Relaxed structures from a DFT study of interstitial Si at the C core of the basal 90° Shockley partial in SiC (P63mc)

They can include metastable forms and reference structures, such as a clean host or a free molecule. Learned potentials proposed many of the starting structures, and made any amorphous part.

The defect in the dipole's cell (C448Si449), relaxed in r2SCAN:
897
Lattice="19.5527 -20.1928 -1.5565 17.7566 20.1928 1.5522 0 0 12.3107" pbc="T T T"
Si 8.958 -2.576 -0.076
C 17.564 -17.966 -0.015
Si 19.351 -17.34 -0.01
C 19.441 -15.447 -0.01
Si 15.93 -14.797 -0.011
Si 21.227 -14.816 -0.01
C 15.965 -12.909 -0.011
C 21.276 -12.916 -0.01
Si 14.202 -12.279 -0.01
Si 19.505 -12.286 -0.011
Si 24.839 -12.295 -0.014
C 14.206 -10.409 -0.011
C 19.52 -10.397 -0.011
C 24.86 -10.388 -0.011
Si 12.432 -9.798 -0.011
Si 17.744 -9.77 -0.011
Si 28.43 -9.758 -0.012
Si 23.08 -9.748 -0.01
C 12.424 -7.927 -0.017
C 17.731 -7.881 -0.012
C 23.079 -7.84 -0.009
C 28.443 -7.83 -0.006
Si 8.886 -7.337 -0.015
Si 14.189 -7.302 -0.014
Si 19.498 -7.243 -0.011
Si 24.861 -7.193 -0.007
Si 30.235 -7.207 -0.015
C 8.895 -5.468 -0.026
C 14.162 -5.433 -0.018
C 19.454 -5.356 -0.011
C 24.836 -5.283 -0.003
C 30.262 -5.29 -0.02
Si 10.682 -4.916 -0.023
Si 5.417 -4.785 -0.007
Si 15.907 -4.765 -0.012
Si 21.216 -4.706 -0.011
Si 32.082 -4.692 -0.011
Si 26.624 -4.616 0.031
C 10.706 -3.081 -0.035
C 5.502 -2.889 0
C 15.827 -2.878 -0.014
C 21.109 -2.812 -0.015
C 32.162 -2.786 -0.017
Si 14.054 -2.282 -0.01
Si 3.775 -2.224 0.001
Si 19.294 -2.201 -0.011
Si 24.652 -2.113 0.011
Si 30.374 -2.108 -0.029
C 13.899 -0.397 -0.008
C 3.944 -0.327 0.006
C 19.092 -0.316 -0.014
C 35.994 -0.304 -0.008
C 26.571 -2.682 0.091
Si 27.169 0.541 0.37
Si 9.682 -0.457 0.467
C 11.257 -0.579 1.403
Si 25.082 0.54 1.402
C 20.209 -17.976 1.533
Si 22.01 -17.352 1.539
C 22.1 -15.457 1.532
C 16.796 -15.434 1.527
Si 18.572 -14.807 1.527
Si 23.897 -14.832 1.532
C 13.321 -12.885 1.529
C 18.617 -12.913 1.528
C 23.942 -12.924 1.529
Si 16.852 -12.284 1.527
Si 22.168 -12.286 1.529
C 11.548 -10.411 1.53
C 16.861 -10.404 1.527
C 22.188 -10.388 1.529
C 27.534 -10.401 1.528
Si 9.773 -9.804 1.53
Si 15.087 -9.785 1.529
Si 20.407 -9.76 1.529
Si 25.756 -9.745 1.529
C 9.771 -7.936 1.523
C 15.074 -7.906 1.527
C 20.397 -7.863 1.529
C 25.764 -7.826 1.531
Si 11.546 -7.339 1.53
Si 16.837 -7.267 1.527
Si 22.171 -7.222 1.529
Si 27.551 -7.184 1.536
C 11.54 -5.483 1.53
C 6.269 -5.428 1.53
C 16.797 -5.389 1.527
C 22.13 -5.33 1.53
C 27.561 -5.266 1.547
Si 8.04 -4.851 1.527
Si 13.291 -4.824 1.527
Si 18.547 -4.733 1.528
Si 23.901 -4.673 1.533
Si 29.387 -4.656 1.533
C 8.089 -2.962 1.512
C 13.258 -2.959 1.524
C 2.889 -2.854 1.542
C 18.447 -2.843 1.527
C 23.789 -2.779 1.534
C 29.456 -2.759 1.533
Si 11.516 -2.409 1.515
Si 6.382 -2.261 1.535
Si 16.648 -2.23 1.538
Si 21.955 -2.174 1.53
Si 33.113 -2.175 1.527
C 1.317 -0.312 1.547
C 16.453 -0.347 1.534
C 21.709 -0.292 1.527
C 33.35 -0.282 1.5
Si 19.91 0.325 1.535
Si 35.147 0.336 1.522
Si 29.921 0.394 1.524
C 14.356 2.134 1.544
C 3.315 2.205 1.548
C 8.68 2.198 1.524
C 19.724 2.218 1.538
C 24.907 2.391 1.55
Si 10.613 2.693 1.526
Si 5.127 2.827 1.545
Si 16.131 2.795 1.544
Si 21.465 2.866 1.538
Si 31.848 2.893 1.544
C 10.616 4.618 1.529
C 5.219 4.72 1.542
C 16.047 4.691 1.541
C 21.39 4.752 1.545
C 31.912 4.778 1.543
Si 7.024 5.337 1.527
Si 12.425 5.268 1.542
Si 17.821 5.344 1.543
Si 28.419 5.46 1.549
C 7.061 7.249 1.536
C 12.42 7.196 1.543
C 17.786 7.243 1.544
C 23.114 7.289 1.55
C 28.42 7.324 1.545
Si 10.641 7.847 1.54
Si 15.997 7.852 1.546
Si 21.336 7.891 1.547
C 10.652 9.768 1.544
C 16 9.753 1.547
C 21.328 9.772 1.547
C 26.642 9.783 1.545
Si 14.224 10.392 1.546
Si 19.556 10.398 1.546
Si 24.867 10.394 1.546
C 14.25 12.302 1.548
C 19.575 12.292 1.547
C 24.87 12.267 1.544
Si 16.039 12.925 1.548
Si 21.35 12.91 1.546
C 21.397 14.797 1.548
Si 27.664 -2.092 1.607
C 6.475 -0.356 1.578
Si 14.613 0.229 1.597
Si 3.112 0.315 1.554
C 30.075 2.288 1.558
Si 26.657 2.995 1.601
C 26.658 4.851 1.574
Si 23.14 5.408 1.552
Si 26.646 7.92 1.551
C 16.096 14.821 1.55
Si 17.891 15.45 1.551
C 18 17.348 1.554
Si 16.249 17.993 1.551
C 28.153 -0.238 1.737
Si 8.154 0.389 1.699
Si 8.97 -2.294 3.038
Si 24.693 -2.117 3.043
C 9.089 -0.389 3.035
C 24.421 -0.234 2.998
C 30.814 -0.25 3.014
Si 22.565 0.362 3.045
C 17.558 -17.965 3.065
Si 19.346 -17.337 3.069
C 19.437 -15.445 3.068
Si 15.94 -14.783 3.067
Si 21.223 -14.814 3.069
C 15.972 -12.9 3.067
C 21.273 -12.914 3.067
Si 14.204 -12.281 3.069
Si 19.503 -12.285 3.067
Si 24.839 -12.291 3.068
C 14.208 -10.411 3.069
C 19.519 -10.396 3.068
C 24.86 -10.385 3.068
Si 12.435 -9.802 3.069
Si 17.742 -9.771 3.068
Si 28.43 -9.755 3.069
Si 23.08 -9.747 3.068
C 12.429 -7.937 3.066
C 17.729 -7.882 3.068
C 23.079 -7.84 3.068
C 28.443 -7.827 3.076
Si 8.894 -7.336 3.062
Si 14.189 -7.298 3.069
Si 19.496 -7.244 3.068
Si 24.861 -7.194 3.069
Si 30.235 -7.207 3.077
C 8.906 -5.473 3.053
C 14.162 -5.43 3.07
C 19.451 -5.357 3.069
C 24.839 -5.286 3.069
C 30.265 -5.29 3.085
Si 10.665 -4.858 3.064
Si 5.42 -4.778 3.072
Si 15.906 -4.763 3.069
Si 21.212 -4.708 3.068
Si 32.088 -4.699 3.075
Si 26.627 -4.618 3.076
C 10.675 -2.99 3.063
C 5.511 -2.882 3.075
C 15.821 -2.892 3.071
C 21.101 -2.817 3.068
C 32.181 -2.804 3.078
C 26.579 -2.686 3.078
Si 3.78 -2.225 3.086
Si 14.037 -2.249 3.077
Si 19.286 -2.203 3.07
Si 30.412 -2.112 3.07
C 13.816 -0.446 3.088
C 3.935 -0.327 3.111
C 19.072 -0.321 3.067
C 35.985 -0.302 3.074
Si 10.987 0.155 3.127
Si 0.481 0.325 3.091
Si 5.711 0.293 3.141
Si 17.266 0.293 3.077
Si 32.555 0.359 3.051
C 11.46 2.034 3.079
C 5.999 2.183 3.095
C 17.064 2.189 3.074
C 22.354 2.249 3.078
C 32.699 2.254 3.076
C 27.52 2.379 3.147
Si 13.362 2.655 3.077
Si 7.831 2.833 3.091
Si 18.816 2.835 3.073
Si 24.067 2.934 3.1
Si 34.472 2.87 3.076
Si 29.269 3 3.093
C 13.318 4.606 3.077
C 7.902 4.713 3.081
C 18.73 4.725 3.078
C 24.025 4.806 3.101
C 29.292 4.852 3.083
Si 9.726 5.286 3.079
Si 15.116 5.289 3.078
Si 20.49 5.373 3.081
Si 25.776 5.45 3.108
Si 31.062 5.435 3.082
C 9.742 7.212 3.08
C 15.098 7.209 3.081
C 20.456 7.265 3.084
C 25.765 7.317 3.094
Si 13.316 7.841 3.081
Si 7.965 7.875 3.08
Si 18.673 7.874 3.082
Si 23.989 7.911 3.088
Si 29.306 7.918 3.084
C 13.324 9.754 3.083
C 18.669 9.765 3.084
C 23.983 9.781 3.084
Si 11.549 10.414 3.083
Si 16.894 10.393 3.084
Si 22.211 10.401 3.084
C 11.568 12.339 3.087
C 16.919 12.294 3.086
C 22.223 12.286 3.085
Si 13.366 12.946 3.085
Si 18.7 12.921 3.086
Si 23.997 12.887 3.083
C 13.412 14.848 3.086
C 18.757 14.813 3.089
Si 20.541 15.441 3.089
Si 15.221 15.464 3.088
C 15.325 17.364 3.088
Si 18.903 17.984 3.094
Si 27.872 0.567 3.441
C 8.101 -2.971 4.549
Si 29.963 0.541 4.471
C 20.205 -17.974 4.608
Si 22.005 -17.346 4.615
C 22.096 -15.453 4.609
C 16.792 -15.435 4.605
Si 18.569 -14.807 4.606
Si 23.892 -14.828 4.61
C 13.318 -12.892 4.608
C 18.616 -12.912 4.606
C 23.938 -12.921 4.606
Si 16.851 -12.284 4.607
Si 22.166 -12.284 4.606
C 11.55 -10.413 4.608
C 16.86 -10.403 4.608
C 22.187 -10.387 4.606
C 27.535 -10.396 4.607
Si 9.775 -9.807 4.606
Si 15.087 -9.783 4.608
Si 20.407 -9.758 4.606
Si 25.757 -9.742 4.607
C 9.774 -7.944 4.597
C 15.074 -7.903 4.609
C 20.399 -7.86 4.607
C 25.762 -7.822 4.609
Si 11.544 -7.335 4.6
Si 16.836 -7.265 4.608
Si 22.174 -7.219 4.607
Si 27.546 -7.174 4.615
C 11.534 -5.478 4.599
C 6.273 -5.433 4.602
C 16.794 -5.386 4.611
C 22.137 -5.324 4.607
C 27.539 -5.241 4.626
Si 8.046 -4.843 4.583
Si 13.276 -4.808 4.606
Si 18.544 -4.731 4.608
Si 23.913 -4.665 4.606
Si 29.342 -4.605 4.61
C 2.889 -2.855 4.622
C 13.224 -2.934 4.615
C 18.441 -2.842 4.61
C 23.824 -2.763 4.597
C 29.339 -2.631 4.605
Si 11.465 -2.377 4.648
Si 6.406 -2.268 4.615
Si 16.641 -2.226 4.606
Si 21.967 -2.171 4.599
Si 33.124 -2.176 4.609
C 1.335 -0.312 4.639
C 16.441 -0.344 4.62
C 21.712 -0.292 4.574
C 33.351 -0.284 4.606
Si 14.589 0.234 4.575
Si 8.381 0.254 4.557
Si 19.911 0.325 4.593
Si 35.145 0.337 4.616
Si 25.123 0.39 4.598
C 8.728 2.137 4.599
C 14.366 2.14 4.604
C 3.33 2.204 4.643
C 19.72 2.219 4.609
C 24.955 2.289 4.631
C 30.132 2.391 4.621
Si 10.62 2.702 4.627
Si 16.135 2.797 4.604
Si 21.459 2.867 4.613
Si 31.881 2.936 4.617
C 10.622 4.629 4.624
C 5.226 4.715 4.634
C 16.051 4.694 4.614
C 21.387 4.754 4.619
C 26.656 4.838 4.65
C 31.932 4.807 4.619
Si 7.028 5.344 4.631
Si 12.43 5.274 4.615
Si 17.823 5.345 4.615
Si 23.134 5.421 4.627
Si 28.419 5.449 4.632
C 12.422 7.201 4.619
C 17.788 7.244 4.619
C 7.061 7.255 4.625
C 23.11 7.297 4.626
C 28.421 7.317 4.625
Si 10.643 7.853 4.619
Si 16 7.855 4.616
Si 21.334 7.895 4.622
Si 26.647 7.919 4.629
C 10.653 9.772 4.622
C 16 9.755 4.619
C 21.326 9.775 4.622
C 26.643 9.781 4.622
Si 14.224 10.395 4.62
Si 19.555 10.4 4.622
Si 24.869 10.395 4.622
C 14.25 12.305 4.623
C 19.576 12.294 4.624
C 24.874 12.269 4.619
Si 16.039 12.927 4.624
Si 21.352 12.913 4.624
C 16.096 14.823 4.626
C 21.4 14.801 4.626
Si 17.891 15.452 4.628
C 18 17.351 4.632
Si 16.247 17.994 4.629
Si 27.385 -2.062 4.673
C 6.594 -0.367 4.661
Si 3.144 0.312 4.666
Si 5.151 2.814 4.655
Si 26.663 2.977 4.675
C 26.897 -0.231 4.799
C 10.963 -0.574 4.922
C 9.486 -0.565 5.733
C 17.559 -17.965 6.139
Si 19.343 -17.336 6.143
C 19.436 -15.445 6.144
Si 15.929 -14.797 6.144
Si 21.22 -14.812 6.145
C 15.965 -12.908 6.145
C 21.272 -12.912 6.144
Si 14.202 -12.28 6.145
Si 19.503 -12.284 6.145
Si 24.839 -12.291 6.143
C 14.206 -10.409 6.145
C 19.519 -10.395 6.145
C 24.861 -10.385 6.145
Si 12.432 -9.797 6.147
Si 17.743 -9.769 6.145
Si 28.431 -9.752 6.145
Si 23.08 -9.747 6.145
C 12.423 -7.927 6.145
C 17.731 -7.88 6.146
C 23.079 -7.839 6.146
C 28.443 -7.826 6.149
Si 8.89 -7.349 6.132
Si 14.185 -7.292 6.146
Si 19.498 -7.242 6.145
Si 24.861 -7.192 6.148
Si 30.236 -7.205 6.141
C 8.902 -5.498 6.115
C 14.152 -5.419 6.149
C 19.454 -5.355 6.145
C 30.263 -5.289 6.136
Si 10.666 -4.896 6.148
Si 5.416 -4.798 6.139
Si 15.897 -4.757 6.146
Si 21.216 -4.705 6.144
Si 32.082 -4.692 6.144
C 5.5 -2.91 6.135
C 21.109 -2.811 6.141
C 32.161 -2.786 6.138
Si 8.994 -2.384 6.056
Si 14.023 -2.263 6.15
Si 19.292 -2.199 6.142
Si 30.374 -2.108 6.126
C 19.09 -0.315 6.143
C 24.243 -0.259 6.102
C 35.996 -0.304 6.149
C 30.634 -0.216 6.078
Si 17.276 0.302 6.141
Si 22.5 0.353 6.125
Si 32.484 0.37 6.122
C 11.673 2.122 6.137
C 17.065 2.197 6.147
C 22.344 2.249 6.148
Si 13.459 2.778 6.137
Si 18.82 2.838 6.149
C 24.837 -5.282 6.152
Si 26.624 -4.615 6.187
C 10.676 -3.071 6.164
C 15.806 -2.868 6.151
C 26.571 -2.682 6.246
Si 3.791 -2.229 6.164
Si 24.652 -2.113 6.166
C 13.81 -0.38 6.158
C 4.034 -0.333 6.215
Si 12.015 0.224 6.196
Si 0.478 0.327 6.166
C 6.063 2.161 6.2
C 32.686 2.255 6.154
C 27.509 2.358 6.226
Si 7.918 2.766 6.161
Si 24.061 2.939 6.153
Si 29.261 2.948 6.175
Si 34.465 2.868 6.156
C 7.929 4.679 6.162
C 13.369 4.677 6.153
C 18.733 4.728 6.155
C 24.022 4.808 6.158
C 29.286 4.821 6.169
Si 9.74 5.298 6.161
Si 15.148 5.326 6.152
Si 20.492 5.374 6.158
Si 25.776 5.447 6.182
Si 31.056 5.423 6.16
C 9.745 7.221 6.16
C 15.115 7.231 6.158
C 20.457 7.265 6.16
C 25.765 7.315 6.17
Si 7.967 7.883 6.161
Si 13.326 7.851 6.155
Si 18.675 7.876 6.158
Si 23.989 7.91 6.165
Si 29.306 7.918 6.162
C 13.328 9.759 6.159
C 18.669 9.766 6.16
C 23.983 9.779 6.161
Si 11.552 10.412 6.161
Si 16.893 10.394 6.159
Si 22.211 10.4 6.161
C 11.574 12.33 6.165
C 16.918 12.295 6.162
C 22.223 12.284 6.161
Si 13.369 12.944 6.165
Si 18.7 12.92 6.163
Si 23.998 12.885 6.158
C 13.418 14.845 6.168
C 18.756 14.813 6.165
Si 20.541 15.44 6.167
Si 15.224 15.463 6.166
C 15.332 17.362 6.169
Si 18.906 17.984 6.175
Si 5.899 0.26 6.26
Si 27.17 0.541 6.525
Si 9.464 0.219 7.44
Si 8.037 -4.877 7.637
C 8.074 -3.032 7.571
Si 25.082 0.54 7.558
C 8.965 2.119 7.619
C 20.201 -17.975 7.681
Si 22 -17.346 7.682
C 22.094 -15.452 7.682
C 16.794 -15.434 7.683
Si 18.57 -14.806 7.683
Si 23.891 -14.827 7.677
C 13.321 -12.886 7.685
C 18.616 -12.912 7.683
C 23.938 -12.921 7.68
Si 16.851 -12.284 7.683
Si 22.165 -12.284 7.683
C 11.548 -10.414 7.685
C 16.86 -10.403 7.683
C 22.187 -10.387 7.684
C 27.536 -10.398 7.683
Si 9.774 -9.806 7.685
Si 15.087 -9.784 7.683
Si 20.407 -9.759 7.684
Si 25.757 -9.744 7.684
C 9.771 -7.94 7.678
C 15.075 -7.904 7.682
C 20.398 -7.862 7.684
C 25.764 -7.825 7.686
Si 11.542 -7.333 7.688
Si 16.837 -7.264 7.683
Si 22.172 -7.222 7.685
Si 27.551 -7.183 7.692
C 11.529 -5.474 7.693
C 6.261 -5.447 7.68
C 16.795 -5.381 7.683
C 22.131 -5.329 7.685
C 27.561 -5.265 7.703
Si 13.267 -4.798 7.685
Si 18.547 -4.73 7.682
Si 23.902 -4.672 7.688
Si 29.387 -4.655 7.689
C 2.89 -2.864 7.696
C 13.202 -2.909 7.695
C 18.445 -2.839 7.681
C 23.79 -2.779 7.689
C 29.456 -2.759 7.688
Si 6.374 -2.352 7.684
Si 11.437 -2.314 7.683
Si 16.649 -2.224 7.681
Si 21.956 -2.173 7.684
Si 33.112 -2.176 7.681
C 1.329 -0.313 7.702
C 16.448 -0.338 7.685
C 21.712 -0.291 7.681
C 33.346 -0.283 7.653
Si 3.134 0.313 7.715
Si 14.644 0.278 7.684
Si 19.914 0.328 7.685
Si 35.141 0.336 7.675
Si 29.92 0.394 7.679
C 3.324 2.205 7.707
C 14.39 2.173 7.689
C 19.724 2.221 7.69
C 30.074 2.288 7.713
C 24.906 2.391 7.705
Si 5.148 2.815 7.706
Si 10.759 2.767 7.679
Si 16.158 2.818 7.688
Si 21.466 2.868 7.691
Si 31.847 2.893 7.699
C 5.224 4.716 7.7
C 10.679 4.669 7.694
C 16.063 4.71 7.694
C 21.39 4.754 7.698
C 31.912 4.778 7.699
C 26.658 4.851 7.73
Si 7.031 5.337 7.686
Si 12.464 5.314 7.694
Si 17.832 5.353 7.695
Si 23.14 5.409 7.706
Si 28.419 5.459 7.704
C 12.436 7.225 7.697
C 7.061 7.252 7.695
C 17.793 7.25 7.698
C 23.114 7.289 7.704
C 28.421 7.323 7.7
Si 10.648 7.857 7.699
Si 16.006 7.865 7.697
Si 21.336 7.892 7.7
Si 26.646 7.919 7.707
C 10.654 9.775 7.701
C 16.003 9.761 7.699
C 21.327 9.772 7.699
C 26.642 9.781 7.7
Si 14.225 10.396 7.7
Si 19.555 10.398 7.7
Si 24.867 10.392 7.699
C 14.25 12.304 7.703
C 19.573 12.291 7.701
C 24.869 12.262 7.696
Si 16.039 12.926 7.703
Si 21.349 12.907 7.7
C 16.096 14.821 7.705
C 21.395 14.791 7.701
Si 17.891 15.45 7.706
C 18.001 17.347 7.71
Si 16.25 17.993 7.707
Si 27.664 -2.092 7.762
C 11.229 -0.42 7.752
Si 26.656 2.995 7.756
C 6.728 -0.51 7.873
C 28.152 -0.238 7.892
C 8.223 -0.507 8.583
Si 8.823 -2.336 9.096
C 17.557 -17.965 9.219
Si 19.344 -17.338 9.221
C 19.437 -15.446 9.222
Si 15.94 -14.784 9.223
Si 21.222 -14.813 9.221
C 15.972 -12.901 9.223
C 21.272 -12.914 9.222
Si 14.204 -12.282 9.224
Si 19.503 -12.285 9.223
Si 24.84 -12.295 9.217
C 14.208 -10.412 9.223
C 19.519 -10.396 9.223
C 24.862 -10.388 9.222
Si 12.435 -9.802 9.222
Si 17.743 -9.771 9.222
Si 28.43 -9.755 9.224
Si 23.081 -9.748 9.223
C 12.429 -7.937 9.218
C 17.73 -7.881 9.221
C 23.08 -7.841 9.223
C 28.443 -7.828 9.232
Si 8.889 -7.34 9.213
Si 14.189 -7.297 9.218
Si 19.498 -7.243 9.222
Si 24.862 -7.194 9.225
Si 30.236 -7.206 9.233
C 8.889 -5.479 9.196
C 14.16 -5.423 9.214
C 19.453 -5.356 9.222
C 24.84 -5.286 9.224
C 30.265 -5.29 9.241
Si 5.412 -4.807 9.228
Si 10.634 -4.84 9.205
Si 15.903 -4.758 9.22
Si 21.214 -4.707 9.223
Si 32.088 -4.7 9.23
Si 26.627 -4.618 9.232
C 5.5 -2.925 9.238
C 10.59 -2.943 9.207
C 15.818 -2.868 9.221
C 21.103 -2.816 9.221
C 32.181 -2.804 9.234
C 26.579 -2.686 9.234
Si 14.042 -2.258 9.219
Si 3.782 -2.24 9.236
Si 19.291 -2.201 9.221
Si 24.693 -2.116 9.198
Si 30.411 -2.113 9.225
C 13.84 -0.37 9.238
C 19.077 -0.318 9.216
C 30.813 -0.25 9.17
C 35.977 -0.303 9.222
C 24.421 -0.234 9.154
Si 12.035 0.226 9.229
Si 0.469 0.326 9.234
Si 17.283 0.306 9.22
Si 22.565 0.363 9.2
Si 32.553 0.359 9.206
C 6.041 2.148 9.223
C 11.686 2.116 9.236
C 17.071 2.2 9.229
C 22.352 2.25 9.233
C 32.698 2.253 9.231
Si 7.919 2.754 9.151
Si 13.47 2.787 9.238
Si 18.824 2.842 9.229
Si 34.469 2.87 9.231
Si 29.269 2.999 9.248
C 7.932 4.667 9.198
C 13.375 4.682 9.234
C 18.735 4.731 9.234
C 29.292 4.851 9.239
Si 9.747 5.285 9.227
Si 15.154 5.332 9.236
Si 20.494 5.376 9.237
Si 31.062 5.434 9.238
C 9.746 7.213 9.236
C 15.116 7.236 9.237
C 20.458 7.266 9.239
C 25.765 7.317 9.25
Si 7.968 7.878 9.233
Si 13.326 7.855 9.239
Si 18.677 7.877 9.238
Si 23.989 7.91 9.244
Si 29.306 7.917 9.24
C 13.327 9.763 9.241
C 18.669 9.766 9.239
C 23.982 9.778 9.239
Si 11.55 10.418 9.241
Si 16.894 10.395 9.24
Si 22.209 10.396 9.239
C 11.568 12.342 9.243
C 16.918 12.295 9.241
C 22.218 12.278 9.239
Si 13.366 12.947 9.241
Si 18.699 12.918 9.241
Si 23.992 12.876 9.235
C 13.412 14.848 9.241
C 18.755 14.81 9.243
Si 20.54 15.433 9.242
Si 15.221 15.464 9.243
C 15.323 17.363 9.242
Si 18.907 17.982 9.248
C 3.959 -0.34 9.257
Si 5.756 0.251 9.277
C 27.52 2.379 9.303
Si 24.067 2.934 9.255
C 24.024 4.807 9.256
Si 25.776 5.449 9.264
Si 27.872 0.567 9.597
Si 8.336 0.257 10.31
Si 29.963 0.54 10.627
Si 11.543 -7.335 10.747
C 11.533 -5.473 10.733
Si 8.025 -4.869 10.726
C 8.065 -2.992 10.694
C 13.242 -2.944 10.749
Si 11.489 -2.408 10.736
C 21.712 -0.291 10.729
Si 19.913 0.327 10.748
C 8.75 2.111 10.697
Si 7.032 5.325 10.747
C 20.206 -17.976 10.758
Si 22.005 -17.348 10.758
C 22.099 -15.455 10.759
C 16.794 -15.436 10.762
Si 18.571 -14.809 10.763
Si 23.895 -14.83 10.753
C 13.317 -12.891 10.763
C 18.617 -12.914 10.762
C 23.941 -12.924 10.756
Si 16.852 -12.285 10.763
Si 22.167 -12.286 10.76
C 11.548 -10.411 10.762
C 16.861 -10.404 10.762
C 22.188 -10.388 10.761
C 27.534 -10.403 10.759
Si 9.773 -9.803 10.763
Si 15.088 -9.784 10.76
Si 20.408 -9.759 10.761
Si 25.757 -9.746 10.761
C 9.769 -7.935 10.756
C 15.076 -7.905 10.757
C 20.4 -7.861 10.761
C 25.763 -7.825 10.765
Si 16.837 -7.265 10.759
Si 22.175 -7.22 10.762
Si 27.546 -7.175 10.771
C 6.26 -5.446 10.765
C 16.797 -5.384 10.758
C 22.138 -5.324 10.762
C 27.539 -5.242 10.782
Si 13.285 -4.822 10.753
Si 18.549 -4.732 10.761
Si 23.913 -4.666 10.761
Si 29.342 -4.605 10.765
C 2.885 -2.861 10.773
C 18.447 -2.841 10.76
C 23.824 -2.764 10.752
C 29.339 -2.632 10.761
Si 6.379 -2.277 10.774
Si 16.655 -2.227 10.761
Si 21.968 -2.171 10.754
Si 33.124 -2.177 10.764
Si 27.385 -2.062 10.829
C 11.322 -0.515 10.772
C 6.614 -0.384 10.835
C 1.312 -0.313 10.774
C 16.469 -0.341 10.761
C 33.35 -0.284 10.761
Si 3.106 0.314 10.782
Si 14.678 0.276 10.768
Si 35.143 0.336 10.769
Si 25.122 0.39 10.754
C 3.318 2.205 10.771
C 14.396 2.169 10.777
C 19.72 2.22 10.767
C 24.954 2.289 10.787
C 30.132 2.391 10.777
Si 10.681 2.671 10.756
Si 5.141 2.818 10.759
Si 16.162 2.817 10.775
Si 21.459 2.868 10.77
Si 31.881 2.936 10.773
Si 26.663 2.976 10.83
C 10.639 4.61 10.768
C 5.223 4.715 10.764
C 16.064 4.708 10.775
C 21.388 4.755 10.776
C 26.656 4.837 10.805
C 31.932 4.807 10.775
Si 12.44 5.285 10.772
Si 17.833 5.353 10.776
Si 23.134 5.421 10.783
Si 28.419 5.449 10.788
C 7.063 7.242 10.764
C 12.424 7.207 10.774
C 17.793 7.25 10.777
C 23.11 7.297 10.782
C 28.42 7.317 10.781
Si 10.643 7.853 10.774
Si 16.005 7.863 10.778
Si 21.334 7.894 10.779
Si 26.647 7.919 10.786
C 10.653 9.772 10.778
C 16.002 9.76 10.779
C 21.325 9.773 10.779
C 26.642 9.781 10.778
Si 14.225 10.396 10.78
Si 19.553 10.397 10.779
Si 24.867 10.392 10.778
C 14.25 12.306 10.781
C 19.572 12.289 10.78
C 24.869 12.264 10.775
Si 16.039 12.926 10.781
Si 21.347 12.903 10.779
C 16.095 14.822 10.781
C 21.392 14.787 10.781
Si 17.89 15.45 10.782
C 17.998 17.348 10.784
Si 16.245 17.993 10.782
C 26.897 -0.231 10.955
C 9.895 -0.364 11.055
C 30.635 -0.217 12.234
C 24.242 -0.259 12.258
Si 12.148 0.199 12.318
Si 0.474 0.325 12.315
Si 5.74 0.295 12.322
Si 17.281 0.299 12.312
Si 22.499 0.353 12.281
Si 32.486 0.37 12.279
C 11.646 2.077 12.311
C 5.996 2.179 12.306
C 17.066 2.193 12.314
C 22.344 2.249 12.305
C 32.687 2.255 12.31
Si 7.833 2.773 12.254
Si 13.446 2.771 12.318
Si 18.82 2.836 12.312
Si 24.061 2.938 12.309
Si 29.261 2.948 12.331
Si 34.467 2.867 12.313
C 7.91 4.676 12.284
C 13.357 4.666 12.312
C 18.732 4.726 12.315
C 24.022 4.808 12.315
C 29.286 4.821 12.325
Si 9.727 5.277 12.298
Si 15.142 5.321 12.314
Si 20.492 5.373 12.317
Si 25.776 5.447 12.337
Si 31.055 5.424 12.316
C 9.742 7.207 12.309
C 15.11 7.226 12.314
C 20.457 7.265 12.318
C 25.764 7.315 12.326
Si 13.32 7.842 12.316
Si 7.965 7.872 12.308
Si 18.674 7.875 12.318
Si 23.989 7.91 12.322
Si 29.305 7.919 12.317
C 13.327 9.753 12.318
C 18.669 9.765 12.319
C 23.982 9.779 12.318
Si 11.551 10.41 12.318
Si 16.893 10.392 12.319
Si 22.209 10.397 12.318
C 11.574 12.328 12.321
C 16.918 12.294 12.32
C 22.219 12.279 12.318
Si 13.368 12.944 12.322
Si 18.699 12.919 12.32
Si 23.992 12.876 12.316
C 13.418 14.844 12.324
C 18.754 14.81 12.321
Si 20.538 15.435 12.32
Si 15.224 15.463 12.322
C 15.331 17.362 12.323
Si 18.901 17.982 12.324
C 27.509 2.358 12.382
